Relaxed point defects in Cu3PSe3S (Cm)

Each is one defect in a periodic cell, named by the atoms that it adds and removes. Nearby atoms may have rearranged, and its site needn't be the most stable one. Unless it was free, the lattice is the bulk crystal's, which may come from another functional.

One interstitial P atom (Cu18P7S6Se18, charge +2, atomic moments summing to 0.8 μB), relaxed in r2SCAN:
49
Lattice="3.7582 -7.6942 -5.3348 3.8733 -7.6942 5.3272 -7.6315 -7.6942 0.0075" pbc="T T T"
Cu -0.136 -11.552 -5.298
Cu 3.719 -7.697 -5.316
Se -3.747 -13.375 -4.011
Se -0.006 -9.515 -3.985
Se 0.098 -13.535 -3.933
Se 3.844 -9.621 -3.807
Cu -1.844 -13.524 -2.559
Cu 2.037 -13.295 -2.564
Cu 1.949 -5.644 -2.628
Cu -1.816 -17.147 -2.531
Cu 1.859 -9.653 -2.521
Cu -1.858 -9.47 -2.487
Se -1.702 -19.243 -1.366
Se 1.989 -15.349 -1.338
Se -1.696 -11.532 -1.265
Se 2.109 -7.642 -1.304
S -1.924 -15.33 -1.224
S -5.554 -11.633 -1.206
S 1.831 -11.494 -1.24
S -1.833 -7.692 -1.136
Cu 3.83 -11.674 -0.19
P 0.182 -3.576 -0.145
P 0.133 -19.227 0.009
Cu -0.013 -15.37 -0.024
P 3.801 -15.361 0.026
P -3.651 -15.34 -0.035
P 0.162 -11.538 0.045
Cu -3.697 -11.605 0.066
P -3.535 -7.668 0.09
Cu 0.112 -7.598 0.065
Se 3.938 -9.644 1.117
Se 3.887 -13.53 1.346
Se 0.096 -5.522 1.262
Se 0.144 -17.377 1.362
Se -3.69 -13.614 1.428
Se 0.114 -13.376 1.36
Se 0.133 -9.66 1.362
Se -3.677 -9.532 1.365
Cu -1.788 -17.472 2.734
Cu 1.918 -5.86 2.7
Cu 2.003 -13.638 2.794
Cu -1.785 -13.311 2.791
Cu -1.788 -9.706 2.788
Cu 2.024 -9.646 2.773
P 3.954 -9.402 3.888
Se -1.504 -15.337 4.07
Se 1.986 -11.669 4.065
S -1.914 -11.509 4.116
S 1.709 -7.607 4.107

S in place of one Cu atom (Cu17P6S7Se18, charge +1), loosely relaxed in r2SCAN:
48
Lattice="3.7582 -7.6942 -5.3348 3.8733 -7.6942 5.3272 -7.6315 -7.6942 0.0075" pbc="T T T"
Se -3.763 -13.437 -4.145
Se 0.039 -13.587 -4.028
Se 0.051 -9.611 -4.03
Se 3.676 -9.624 -3.829
Cu -1.905 -17.184 -2.574
Cu -1.915 -13.626 -2.649
Cu -1.844 -9.557 -2.589
Cu 1.884 -13.389 -2.477
Cu 1.782 -9.641 -2.37
S -5.268 -12.065 -2.097
Se -1.751 -19.247 -1.354
Se -1.647 -11.611 -1.351
Se 2.038 -15.454 -1.293
S -1.956 -7.734 -1.27
Se 2.096 -7.561 -1.3
S -1.996 -15.38 -1.224
S 1.905 -11.552 -1.182
S -5.892 -11.087 -0.44
P 0.164 -19.323 -0.08
Cu -0.03 -15.393 -0.057
Cu 0.003 -7.767 -0.091
P -3.732 -15.435 0.022
P 3.924 -15.434 0.012
Cu 3.852 -11.691 0.031
P 0.171 -11.574 0.013
P -3.662 -7.721 -0.019
Cu -3.483 -11.562 0.154
P -0.192 -3.832 0.251
Se 0.209 -17.403 1.239
Se 0.129 -13.41 1.339
Se 0.154 -9.718 1.313
Se 3.972 -9.598 1.339
Se 4.11 -13.705 1.377
Se -3.748 -13.607 1.376
Se -3.688 -9.517 1.382
Se -0.032 -5.769 1.383
Cu 2.108 -13.642 2.656
Cu -1.812 -13.429 2.741
Cu -1.744 -9.73 2.716
Cu -1.617 -17.557 2.76
Cu 2.056 -9.575 2.764
Cu 1.917 -5.878 2.751
Se -1.679 -15.464 3.969
S -1.878 -11.557 4.016
Se 2.074 -11.631 3.981
S 1.867 -7.737 4.039
Cu 3.815 -7.789 5.237
Cu 0.025 -11.581 5.252

S in place of one P atom (Cu18P5S7Se18, charge +1), loosely relaxed in r2SCAN:
48
Lattice="3.7582 -7.6942 -5.3348 3.8733 -7.6942 5.3272 -7.6315 -7.6942 0.0075" pbc="T T T"
Se -3.768 -13.407 -3.966
Se 3.886 -9.695 -3.975
Se 0.061 -9.541 -3.99
Se 0.035 -13.495 -3.877
Cu 1.963 -9.705 -2.554
Cu -1.885 -17.226 -2.452
Cu -1.895 -13.562 -2.486
Cu 1.941 -13.315 -2.546
Cu -1.832 -9.475 -2.538
Cu 1.956 -5.659 -2.523
Se -1.725 -19.272 -1.273
Se 2.105 -15.398 -1.316
Se -1.733 -11.529 -1.282
Se 2.109 -7.7 -1.285
S -1.812 -7.65 -1.311
S -1.937 -15.383 -1.164
S 1.863 -11.509 -1.209
S 1.873 -3.846 -1.199
Cu 0.047 -15.405 -0.005
P 3.962 -15.399 0.013
Cu -3.8 -11.524 0.039
P 0.147 -11.528 0.043
Cu 3.825 -11.54 -0.034
Cu 0.028 -7.678 -0.041
Cu -3.771 -3.887 0.023
P 0.155 -3.841 0.04
P 0.165 -19.259 0.055
P -3.668 -15.395 0.05
S -3.62 -7.67 0.055
Se 3.968 -13.54 1.327
Se 0.115 -13.373 1.35
Se 3.909 -9.553 1.349
Se 0.131 -17.423 1.369
Se -3.72 -13.547 1.367
Se 0.092 -9.693 1.366
Se 0.103 -5.682 1.357
Se -3.757 -9.659 1.495
Cu 2.059 -13.546 2.743
Cu -1.818 -17.417 2.781
Cu -1.816 -13.341 2.777
Cu -1.852 -9.772 2.802
Cu 1.995 -9.514 2.782
Cu 1.998 -5.88 2.786
Se -1.792 -15.39 3.908
Se 2.154 -11.545 4.035
S 1.925 -7.697 4.107
S -1.863 -11.559 4.155
Cu -3.724 -15.401 5.268

Se in place of one Cu atom (Cu17P6S6Se19, charge +1), loosely relaxed in r2SCAN:
48
Lattice="3.7582 -7.6942 -5.3348 3.8733 -7.6942 5.3272 -7.6315 -7.6942 0.0075" pbc="T T T"
Se 0.112 -13.567 -3.982
Se 0.064 -9.547 -3.986
Se -3.757 -13.199 -3.944
Se 3.907 -9.903 -3.914
Cu -1.781 -17.157 -2.596
Cu -1.843 -13.578 -2.596
Cu 1.95 -13.372 -2.529
Cu 1.969 -9.783 -2.519
Cu -1.819 -9.494 -2.518
Cu 1.962 -5.649 -2.51
Se -1.709 -19.173 -1.281
Se 1.918 -15.421 -1.303
Se -1.693 -11.569 -1.317
Se 2.135 -7.722 -1.326
S -1.967 -15.375 -1.228
S 1.881 -11.572 -1.185
S -1.782 -7.682 -1.197
S 1.887 -3.836 -1.216
P 0.189 -19.1 0.012
P -3.659 -15.384 0.036
Se 6.986 -15.392 -0.024
Cu -0.083 -15.346 0.011
Cu -3.769 -11.581 -0.043
P 0.16 -11.59 0.045
Cu 3.827 -11.505 0.005
P -3.511 -7.7 -0.001
Cu 0.144 -7.746 0.016
Cu -3.786 -3.876 0.003
P 0.182 -3.948 0.016
P 3.687 -15.392 0.09
Se 3.945 -13.537 1.344
Se -3.641 -9.559 1.311
Se 0.134 -17.327 1.405
Se -3.636 -13.55 1.374
Se 0.116 -13.399 1.402
Se 0.144 -9.76 1.357
Se 3.972 -9.515 1.376
Se 0.125 -5.762 1.376
Cu 2.049 -13.566 2.793
Cu -1.797 -9.744 2.761
Cu 2.057 -9.546 2.777
Cu 2.071 -5.768 2.754
Cu -1.778 -17.335 2.858
Cu -1.769 -13.377 2.872
S 1.519 -7.666 3.908
Se 2.171 -11.561 4.06
S -1.858 -11.511 4.13
Se -1.493 -15.378 4.158

Se in place of one P atom (Cu18P5S6Se19, charge +1), relaxed in r2SCAN:
48
Lattice="3.7582 -7.6942 -5.3348 3.8733 -7.6942 5.3272 -7.6315 -7.6942 0.0075" pbc="T T T"
Se 3.889 -9.693 -3.974
Se 0.101 -9.538 -4.033
Se -3.767 -13.42 -3.949
Se -0.021 -13.384 -3.794
Cu 1.971 -9.688 -2.555
Cu -1.779 -9.504 -2.596
Cu 1.924 -13.304 -2.524
Cu 1.954 -5.667 -2.525
Cu -1.912 -17.268 -2.422
Cu -1.94 -13.523 -2.412
S -1.681 -7.648 -1.445
Se -1.732 -19.309 -1.261
Se 2.092 -15.397 -1.331
Se -1.76 -11.483 -1.258
Se 2.119 -7.699 -1.275
S -1.927 -15.401 -1.179
S 1.851 -11.486 -1.199
S 1.857 -3.849 -1.207
P -3.656 -15.411 0.047
Cu 0.052 -15.401 -0.005
P 3.964 -15.39 -0.016
Cu -3.83 -11.579 0.021
Cu 3.827 -11.52 -0.039
Cu 0.038 -7.682 -0.047
Cu -3.759 -3.876 0.013
P 0.145 -3.845 0.041
P 0.165 -19.264 0.077
P 0.137 -11.516 0.054
Se -3.646 -7.688 0.085
Se 3.992 -13.518 1.291
Se 0.137 -17.417 1.378
Se -3.711 -13.576 1.363
Se 0.126 -13.369 1.357
Se 0.09 -9.682 1.373
Se 3.92 -9.558 1.352
Se 0.071 -5.687 1.358
Se -3.779 -9.782 1.555
Cu 2.094 -13.507 2.701
Cu 1.986 -5.88 2.749
Cu -1.8 -17.416 2.787
Cu -1.805 -13.322 2.766
Cu -1.841 -9.786 2.815
Cu 1.998 -9.51 2.775
Se -1.816 -15.38 3.927
Se 2.147 -11.54 4.025
S 1.927 -7.688 4.088
S -1.866 -11.57 4.174
Cu 3.873 -7.711 5.283

Cu in place of one S atom (Cu19P6S5Se18, charge +1), loosely relaxed in r2SCAN:
48
Lattice="3.7582 -7.6942 -5.3348 3.8733 -7.6942 5.3272 -7.6315 -7.6942 0.0075" pbc="T T T"
Se 0.162 -13.578 -3.955
Se -3.787 -13.391 -3.966
Se 3.828 -9.693 -3.973
Se 0.026 -9.547 -3.954
Cu -1.776 -13.371 -2.753
Cu -1.81 -17.366 -2.709
Cu -1.931 -9.546 -2.568
Cu 2.049 -13.311 -2.518
Cu 1.93 -9.681 -2.515
Cu 1.953 -5.656 -2.514
Se 2.191 -15.412 -1.365
Se -1.748 -19.203 -1.279
Se -1.793 -11.581 -1.272
Se 2.093 -7.685 -1.257
Cu -1.787 -15.349 -1.203
S 1.87 -11.523 -1.21
S -1.96 -7.705 -1.232
S 1.856 -3.823 -1.198
P 0.155 -19.225 0.023
P -3.635 -15.393 0.01
P 0.152 -11.558 0.014
Cu 3.81 -11.534 0.023
P -3.673 -7.704 -0.012
Cu -0.026 -7.72 -0.039
Cu -3.786 -3.885 0.016
P 0.141 -3.855 0.03
P 3.986 -15.401 0.054
Cu -3.835 -11.559 0.054
Cu 0.41 -15.379 0.161
Se 0.029 -17.379 1.345
Se 0.02 -13.399 1.346
Se 0.134 -9.727 1.336
Se 0.124 -5.707 1.328
Se -3.774 -13.573 1.389
Se 3.927 -13.56 1.364
Se -3.65 -9.519 1.366
Se 3.858 -9.53 1.365
Cu 1.97 -13.579 2.744
Cu -1.908 -17.409 2.792
Cu -1.907 -13.344 2.799
Cu -1.747 -9.776 2.779
Cu 1.995 -9.512 2.825
Cu 1.954 -5.85 2.832
Se -1.68 -15.388 4.02
Se 2.126 -11.564 4.031
S -1.872 -11.544 4.149
S 1.925 -7.69 4.137
Cu -3.737 -15.382 5.313

Cu in place of one S atom (Cu19P6S5Se18, charge -1), loosely relaxed in r2SCAN:
48
Lattice="3.7582 -7.6942 -5.3348 3.8733 -7.6942 5.3272 -7.6315 -7.6942 0.0075" pbc="T T T"
Cu -3.824 -15.361 -5.266
Se 0.213 -13.581 -4.106
Se 3.934 -9.705 -3.924
Se 0.065 -9.52 -3.949
Se -3.654 -13.43 -3.821
Cu -1.653 -16.744 -2.829
Cu -1.636 -14.119 -2.771
Cu -1.929 -9.669 -2.556
Cu 2.005 -13.307 -2.542
Cu 1.993 -9.679 -2.515
Cu 2.015 -5.711 -2.477
Se 2.221 -15.401 -1.365
Se -1.697 -11.796 -1.438
Se -1.74 -18.9 -1.317
S -1.931 -7.736 -1.336
S 1.862 -11.529 -1.213
Se 2.035 -7.711 -1.179
S 1.835 -3.84 -1.235
Cu -1.955 -15.487 -0.911
Cu -3.781 -11.684 -0.131
P -3.601 -7.726 -0.072
P 0.078 -19.226 0.034
Cu 3.8 -19.182 -0.029
Cu 0.313 -15.379 0.018
P 0.108 -11.573 -0.021
Cu 3.834 -11.501 -0.036
Cu -0.08 -7.726 -0.026
P 0.127 -3.851 0.034
P 4.006 -15.366 0.06
P -3.756 -15.368 0.231
Se -3.574 -9.62 1.153
Se 0.037 -17.351 1.326
Se 0.032 -13.41 1.324
Se 0.077 -9.746 1.337
Se 0.122 -5.701 1.336
Se 3.977 -13.51 1.353
Se -3.879 -13.47 1.517
Se 3.746 -9.567 1.488
Cu 2.006 -13.565 2.705
Cu -1.9 -17.4 2.78
Cu -1.892 -13.336 2.785
Cu -1.831 -9.772 2.786
Cu 1.901 -9.461 2.93
Cu 1.87 -5.654 2.992
Se -1.685 -15.38 4.003
Se 2.113 -11.569 4.039
S -1.922 -11.533 4.153
S 1.96 -7.604 4.166

Cu in place of one S atom (Cu19P6S5Se18, charge -3), loosely relaxed in r2SCAN:
48
Lattice="3.7582 -7.6942 -5.3348 3.8733 -7.6942 5.3272 -7.6315 -7.6942 0.0075" pbc="T T T"
Cu -3.793 -15.401 -5.127
Se 3.953 -9.836 -3.962
Se 0.055 -9.497 -3.982
Se -3.335 -13.94 -3.264
Cu 1.899 -13.309 -2.558
Cu 1.985 -9.754 -2.582
Cu -1.956 -9.725 -2.583
Cu 2.089 -5.853 -2.465
Cu -0.65 -16.589 -2.185
Cu -0.58 -14.037 -2.233
Se -1.762 -18.777 -1.46
Cu -2.42 -15.201 -1.456
Se -1.682 -11.864 -1.476
S -1.971 -7.771 -1.392
S 1.777 -3.918 -1.305
Se 1.979 -15.329 -1.236
S 1.854 -11.534 -1.161
Se 1.794 -7.838 -1.138
Cu -3.816 -11.79 -0.239
Cu -0.258 -15.309 -0.146
Cu 3.89 -11.486 -0.064
P -3.656 -7.727 -0.138
P -0.073 -19.266 0.041
P 4.031 -15.327 0.003
P 0.092 -11.54 0.046
P 0.082 -3.892 0.023
Cu -0.237 -7.768 0.051
P 3.765 -7.743 0.073
Se -3.668 -9.651 1.037
Se -3.542 -5.792 0.997
Se 0.026 -17.312 1.279
Se -3.85 -13.549 1.423
Se 4.046 -13.488 1.351
Se 0.035 -13.4 1.378
Se 3.777 -9.556 1.449
Se 0.069 -5.739 1.362
Se 0.043 -9.719 1.462
Cu 2.045 -13.566 2.689
Cu -1.86 -17.428 2.762
Cu -1.91 -13.308 2.803
Cu -1.953 -9.629 2.782
Cu 1.949 -9.362 2.927
Cu 1.911 -5.623 2.924
Se -1.745 -15.388 4.006
Se 2.092 -11.538 3.992
S -2.051 -11.464 4.083
S 2.078 -7.526 4.21
Cu -0.067 -11.318 5.144

Cu in place of one S atom (Cu19P6S5Se18, charge -2, atomic moments summing to 0.7 μB), loosely relaxed in r2SCAN:
48
Lattice="3.7582 -7.6942 -5.3348 3.8733 -7.6942 5.3272 -7.6315 -7.6942 0.0075" pbc="T T T"
Cu -3.837 -15.314 -5.252
Se 0.187 -13.578 -4.095
Se 3.921 -9.714 -4.002
Se 0.052 -9.501 -3.969
Se -3.436 -13.765 -3.493
Cu -1.573 -16.894 -2.909
Cu 2.021 -13.25 -2.579
Cu -1.967 -9.677 -2.58
Cu 1.984 -9.705 -2.56
Cu -1.372 -14.302 -2.412
Cu 2.148 -5.786 -2.39
Se -1.668 -11.829 -1.486
Se -1.828 -18.805 -1.354
S -1.95 -7.708 -1.379
Se 2.22 -15.318 -1.333
S 1.833 -3.844 -1.295
S 1.878 -11.507 -1.191
Se 1.928 -7.79 -1.123
Cu -2.101 -15.92 -0.893
Cu 0.076 -15.215 -0.314
Cu -3.769 -11.726 -0.224
P -3.611 -7.691 -0.103
Cu 3.695 -19.179 -0.039
P 0.11 -11.529 -0.003
Cu 3.813 -11.46 0.027
Cu -0.169 -7.742 0.003
P 0.132 -3.853 0.007
P -0.004 -19.195 0.057
P 4.022 -15.312 0.074
P 3.794 -7.756 0.224
Se -3.52 -9.627 1.051
Se 0.049 -17.208 1.212
Se 0.072 -13.38 1.303
Se 0.138 -5.696 1.311
Se 4.065 -13.48 1.398
Se 0.085 -9.715 1.39
Se -3.826 -13.49 1.463
Se 3.722 -9.57 1.597
Cu 2.045 -13.512 2.682
Cu -1.814 -17.359 2.751
Cu -1.846 -13.281 2.776
Cu -1.864 -9.655 2.797
Cu 1.924 -5.602 2.937
Cu 1.872 -9.431 3.02
Se -1.692 -15.338 4.009
Se 2.072 -11.568 4.086
S -1.993 -11.454 4.102
S 1.983 -7.528 4.18

Cu in place of one Se atom (Cu19P6S6Se17, charge +1), loosely relaxed in r2SCAN:
48
Lattice="3.7582 -7.6942 -5.3348 3.8733 -7.6942 5.3272 -7.6315 -7.6942 0.0075" pbc="T T T"
Cu -2.457 -13.521 -4.845
Se -0.026 -13.515 -4.051
Se 0.021 -9.528 -3.976
Se 3.898 -9.78 -3.913
Cu 1.908 -9.798 -2.599
Cu -1.918 -9.504 -2.567
Cu -1.809 -17.238 -2.514
Cu 1.87 -13.304 -2.537
Cu -1.539 -13.618 -2.296
Cu 1.605 -5.715 -2.207
Se 2.163 -7.764 -1.371
Se -1.659 -19.261 -1.264
Se -1.728 -11.52 -1.28
S -1.941 -15.45 -1.18
Se 2.08 -15.322 -1.243
S 1.867 -11.527 -1.183
S -1.928 -7.688 -1.233
S 1.852 -3.786 -1.187
Cu 0.104 -7.659 -0.103
P 0.237 -19.367 0.044
Cu -0.013 -15.437 0.04
P 3.972 -15.383 0.04
Cu -3.811 -11.576 -0.02
Cu 3.87 -11.508 -0.047
P -3.618 -7.744 -0.005
P -3.667 -15.383 0.061
P 0.16 -11.522 0.052
P 0.115 -3.875 0.053
Se 4.01 -13.504 1.334
Se 0.147 -9.649 1.321
Se -3.7 -9.532 1.336
Se 3.894 -9.532 1.34
Se 0.068 -17.476 1.39
Se -3.722 -13.548 1.383
Se 0.137 -13.367 1.358
Se 0.037 -5.729 1.351
Cu -1.772 -9.53 2.704
Cu -1.88 -17.358 2.816
Cu 2.084 -13.556 2.758
Cu -1.789 -13.202 2.755
Cu 2.002 -9.509 2.824
Cu 1.948 -5.845 2.767
Se 2.126 -11.55 4.041
S -1.899 -11.344 4.004
Se -1.722 -15.264 4.058
S 1.922 -7.656 4.109
Cu 3.863 -8.058 5.135
Cu -0.004 -11.472 5.235

Cu in place of one Se atom (Cu19P6S6Se17, charge -1), loosely relaxed in r2SCAN:
48
Lattice="3.7582 -7.6942 -5.3348 3.8733 -7.6942 5.3272 -7.6315 -7.6942 0.0075" pbc="T T T"
Se -0.007 -13.552 -3.963
Se -0.041 -9.529 -4.019
Se -3.841 -13.743 -3.784
Se 3.796 -9.358 -3.768
Cu 1.992 -13.247 -2.653
Cu 1.82 -9.89 -2.691
Cu 1.816 -5.611 -2.698
Cu -1.903 -9.549 -2.513
Cu -1.917 -17.076 -2.404
Cu -1.915 -13.678 -2.433
Cu 3.256 -7.712 -2.066
Se 2.121 -15.338 -1.371
Se -1.676 -19.196 -1.306
Se -1.729 -11.575 -1.308
S 1.917 -11.507 -1.209
S -2.098 -7.703 -1.237
S 1.908 -4.012 -1.213
S -1.678 -15.366 -0.965
P 0.264 -19.222 0.008
P -3.583 -15.391 0.007
P 3.963 -15.391 -0.036
Cu -3.785 -11.574 0.016
P 0.151 -11.54 0.006
Cu 3.905 -11.501 -0.007
P -3.793 -7.697 0.033
Cu 0.286 -15.341 0.128
P 0.199 -3.88 0.067
Cu -0.482 -7.753 0.234
Se 0.125 -17.397 1.349
Se 3.835 -13.567 1.31
Se 0.265 -9.654 1.299
Se 0.181 -5.787 1.299
Se -3.652 -13.569 1.396
Se 0.109 -13.297 1.392
Se -3.786 -9.533 1.358
Se 3.976 -9.538 1.392
Cu -1.749 -9.602 2.577
Cu -1.765 -17.569 2.827
Cu 1.994 -13.576 2.819
Cu 2.058 -5.816 2.785
Cu -1.815 -13.293 2.865
Cu 2.111 -9.524 2.859
Se -1.712 -15.424 3.955
S -1.828 -11.366 4.003
Se 2.177 -11.578 4.067
S 1.907 -7.661 4.066
Cu 3.867 -7.713 5.151
Cu 0.062 -11.568 5.275

Cu in place of one Se atom (Cu19P6S6Se17, charge -3), loosely relaxed in r2SCAN:
48
Lattice="3.7582 -7.6942 -5.3348 3.8733 -7.6942 5.3272 -7.6315 -7.6942 0.0075" pbc="T T T"
Cu 3.642 -7.69 -5.233
Se 0.016 -9.591 -4.318
Se 0.064 -13.601 -4.015
Se -3.805 -13.303 -3.99
Se 3.438 -9.088 -3.323
Cu -1.876 -13.577 -2.581
Cu 2.056 -13.215 -2.638
Cu -1.602 -9.509 -2.525
Cu -2.021 -17.028 -2.44
Cu 1.063 -9.288 -2.25
Cu 1.05 -6.309 -2.163
Se -1.689 -19.161 -1.409
Se 2.079 -15.33 -1.444
Cu 2.661 -7.855 -1.425
S 1.915 -4.274 -1.42
Se -1.709 -11.567 -1.264
S 1.781 -11.382 -1.309
S -1.863 -7.74 -1.171
S -1.632 -15.254 -1.042
Cu 0.339 -7.785 -0.358
P 3.963 -15.392 -0.159
Cu 3.823 -11.346 -0.215
Cu -3.854 -11.638 -0.084
P 0.198 -19.2 0.039
P -3.722 -7.772 -0.006
P 0.405 -3.806 0.034
P -3.465 -15.311 0.05
Cu 0.266 -15.308 0.134
P 0.171 -11.546 0.06
Se 3.982 -13.509 1.07
Se 0.17 -5.782 1.219
Se -3.868 -9.599 1.335
Se 0.164 -9.646 1.321
Se 0.257 -17.376 1.414
Se 4.08 -9.519 1.377
Se -3.542 -13.524 1.451
Se 0.262 -13.311 1.492
Cu -1.862 -9.704 2.662
Cu 2.095 -9.535 2.749
Cu 2.028 -5.83 2.691
Cu 2.324 -13.634 2.837
Cu -1.672 -17.639 2.854
Cu -1.696 -13.455 2.926
Se 2.312 -11.566 4.017
S 1.971 -7.665 4.009
Se -1.802 -15.545 4.104
S -1.864 -11.499 4.068
Cu 0.159 -11.759 5.106

Cu in place of one Se atom (Cu19P6S6Se17, charge -2, atomic moments summing to 0.8 μB), loosely relaxed in r2SCAN:
48
Lattice="3.7582 -7.6942 -5.3348 3.8733 -7.6942 5.3272 -7.6315 -7.6942 0.0075" pbc="T T T"
Cu 3.65 -7.68 -5.213
Se 0.022 -9.604 -4.316
Se 0.074 -13.613 -4.016
Se -3.787 -13.285 -3.979
Se 3.489 -9.063 -3.284
Cu -1.851 -13.568 -2.573
Cu 2.055 -13.225 -2.634
Cu -1.593 -9.492 -2.536
Cu -1.982 -17.052 -2.416
Cu 1.098 -9.266 -2.272
Cu 1.037 -6.284 -2.172
Se -1.683 -19.178 -1.384
Se 2.094 -15.338 -1.441
Cu 2.63 -7.813 -1.375
S 1.872 -4.23 -1.365
Se -1.697 -11.561 -1.272
S 1.797 -11.382 -1.312
S -1.908 -7.731 -1.176
S -1.596 -15.263 -1.055
Cu 0.31 -7.775 -0.368
P 3.973 -15.4 -0.163
Cu 3.821 -11.348 -0.191
Cu -3.846 -11.636 -0.087
P 0.201 -19.189 0.043
P -3.411 -15.325 0.045
P 0.176 -11.547 0.043
P -3.73 -7.773 -0.004
P 0.312 -3.809 0.036
Cu 0.286 -15.341 0.139
Se 3.981 -13.513 1.06
Se 0.177 -5.773 1.221
Se -3.848 -9.603 1.323
Se 0.163 -9.65 1.298
Se 0.252 -17.383 1.431
Se -3.546 -13.536 1.433
Se 4.068 -9.516 1.381
Se 0.235 -13.318 1.462
Cu -1.854 -9.703 2.659
Cu 2.077 -9.544 2.743
Cu 2.051 -5.832 2.698
Cu 2.276 -13.657 2.771
Cu -1.69 -17.633 2.856
Cu -1.714 -13.448 2.934
Se 2.279 -11.596 3.982
S 1.985 -7.68 4.016
Se -1.794 -15.539 4.089
S -1.868 -11.493 4.074
Cu 0.15 -11.774 5.11

Cu in place of one P atom (Cu19P5S6Se18, charge -4), loosely relaxed in r2SCAN:
48
Lattice="3.7582 -7.6942 -5.3348 3.8733 -7.6942 5.3272 -7.6315 -7.6942 0.0075" pbc="T T T"
Se 0.14 -9.618 -4.084
Se 3.889 -9.694 -3.952
Se 0.045 -13.498 -3.899
Se -3.753 -13.427 -3.915
Cu -1.735 -9.523 -2.633
Cu -1.838 -17.207 -2.509
Cu -1.823 -13.553 -2.482
Cu 1.883 -13.298 -2.497
Cu 1.97 -9.699 -2.522
Cu 1.964 -5.648 -2.515
S -1.788 -7.711 -1.365
Se -1.711 -19.276 -1.274
Se 2.044 -15.397 -1.339
Se -1.767 -11.505 -1.262
Se 2.058 -7.698 -1.257
S -1.914 -15.394 -1.185
S 1.877 -11.493 -1.161
S 1.855 -3.833 -1.2
Cu -0.025 -7.706 -0.052
P -3.639 -15.393 0.041
Cu 0.051 -15.4 0.026
P 3.946 -15.386 0.029
P 0.118 -11.527 0.05
Cu 3.854 -11.517 -0.029
Cu -3.845 -11.436 0.03
Cu -3.57 -7.687 -0.032
Cu -3.782 -3.976 -0.006
P 0.114 -3.858 0.038
P 0.166 -19.264 0.059
Se -3.716 -13.505 1.29
Se 3.978 -13.496 1.324
Se 3.943 -9.547 1.347
Se 0.139 -17.417 1.422
Se 0.053 -13.405 1.41
Se 0.102 -9.697 1.41
Se -3.732 -9.566 1.427
Se 0.062 -5.709 1.377
Cu 2.02 -13.595 2.701
Cu 2.004 -5.883 2.746
Cu -1.8 -17.368 2.85
Cu -1.9 -13.404 2.832
Cu -1.875 -9.768 2.793
Cu 2.025 -9.473 2.791
Se 2.135 -11.567 3.975
Se -1.74 -15.38 4.053
S -1.88 -11.566 4.149
S 1.932 -7.664 4.132
Cu -3.754 -15.394 5.288

Cu in place of one P atom (Cu19P5S6Se18, charge -2), loosely relaxed in r2SCAN:
48
Lattice="3.7582 -7.6942 -5.3348 3.8733 -7.6942 5.3272 -7.6315 -7.6942 0.0075" pbc="T T T"
Se 3.896 -9.698 -3.973
Se 0.115 -9.572 -4.05
Se 0.034 -13.472 -3.912
Se -3.756 -13.406 -3.94
Cu -1.735 -9.474 -2.574
Cu -1.839 -17.23 -2.518
Cu -1.844 -13.518 -2.491
Cu 1.857 -13.315 -2.502
Cu 1.98 -9.698 -2.541
Cu 1.96 -5.661 -2.526
Se -1.731 -19.282 -1.315
Se 2.049 -15.406 -1.348
Se -1.743 -11.495 -1.256
S -1.785 -7.701 -1.274
Se 2.079 -7.701 -1.275
S -1.919 -15.392 -1.211
S 1.865 -11.498 -1.167
S 1.861 -3.84 -1.209
P -3.647 -15.403 0.032
Cu 0.036 -15.402 0.005
P 3.93 -15.384 0.014
Cu -3.818 -11.494 0.035
Cu 3.86 -11.524 -0.037
Cu -3.631 -7.666 -0.031
Cu 0.03 -7.721 -0.03
Cu -3.817 -3.919 0.025
P 0.142 -3.87 0.041
P 0.152 -19.245 0.06
P 0.135 -11.524 0.063
Se -3.707 -13.536 1.308
Se 3.974 -13.496 1.338
Se 3.938 -9.553 1.338
Se 0.15 -17.409 1.424
Se 0.097 -13.383 1.4
Se 0.118 -9.698 1.418
Se -3.738 -9.584 1.378
Se 0.064 -5.694 1.384
Cu 2.071 -13.608 2.744
Cu 2.006 -5.906 2.736
Cu -1.797 -17.373 2.842
Cu -1.868 -13.38 2.824
Cu -1.899 -9.776 2.755
Cu 2.034 -9.521 2.815
Se -1.776 -15.381 4.038
Se 2.141 -11.583 4.04
S -1.888 -11.552 4.14
S 1.912 -7.681 4.129
Cu 3.865 -7.707 5.266

Cu in place of one P atom (Cu19P5S6Se18, charge -3, atomic moments summing to 0.9 μB), loosely relaxed in r2SCAN:
48
Lattice="3.7582 -7.6942 -5.3348 3.8733 -7.6942 5.3272 -7.6315 -7.6942 0.0075" pbc="T T T"
Se 0.13 -9.595 -4.067
Se 3.895 -9.702 -3.964
Se 0.039 -13.486 -3.903
Se -3.761 -13.402 -3.935
Cu -1.727 -9.504 -2.599
Cu -1.83 -17.214 -2.512
Cu -1.837 -13.532 -2.491
Cu 1.865 -13.308 -2.495
Cu 1.974 -9.706 -2.533
Cu 1.956 -5.651 -2.525
Se -1.726 -19.274 -1.294
Se 2.052 -15.4 -1.339
Se -1.751 -11.502 -1.254
S -1.782 -7.711 -1.321
Se 2.081 -7.701 -1.275
S -1.921 -15.386 -1.2
S 1.862 -11.498 -1.158
S 1.856 -3.835 -1.203
P -3.645 -15.397 0.038
Cu 0.041 -15.402 0.018
P 3.944 -15.388 0.02
Cu -3.828 -11.463 0.029
Cu 3.854 -11.52 -0.031
Cu -3.603 -7.669 -0.037
Cu 0.012 -7.723 -0.047
Cu -3.801 -3.946 0.017
P 0.136 -3.861 0.041
P 0.161 -19.251 0.059
P 0.123 -11.519 0.061
Se -3.717 -13.52 1.3
Se 3.973 -13.501 1.327
Se 3.936 -9.549 1.346
Se 0.15 -17.413 1.426
Se 0.078 -13.379 1.397
Se 0.114 -9.694 1.419
Se -3.725 -9.571 1.398
Se 0.052 -5.698 1.368
Cu 2.044 -13.607 2.719
Cu 1.99 -5.886 2.736
Cu -1.797 -17.373 2.841
Cu -1.887 -13.398 2.82
Cu -1.886 -9.776 2.787
Cu 2.031 -9.51 2.818
Se -1.768 -15.385 4.044
Se 2.151 -11.587 4.024
S -1.882 -11.567 4.146
S 1.921 -7.669 4.123
Cu 3.864 -7.701 5.274
